Relaxed surfaces of GaSBr (Pmn21)

Miller indices refer to the conventional cell with roughly a = 3.7 Å, b = 7.8 Å, c = 5.3 Å. A slab's termination, or an adsorbate's site, needn't be the most stable one. Unless it was free, the lattice is the bulk crystal's, which may come from another functional.

A (010) slab (4 Br, 4 Ga and 4 S atoms), relaxed in r2SCAN+rVV10:
12
Lattice="3.6901 0 0 0 5.2759 0 0 0 27.4503" pbc="T T F"
Br 1.845 1.216 6.92
S 0 3.818 8.818
Ga 1.845 2.413 8.854
S 1.845 1.18 10.802
Ga 0 5.052 10.763
Br 0 3.816 12.675
Br 1.845 1.178 14.775
S 0 3.818 16.649
Ga 1.845 2.414 16.687
S 1.845 1.18 18.632
Ga 0 5.051 18.596
Br 0 3.854 20.531
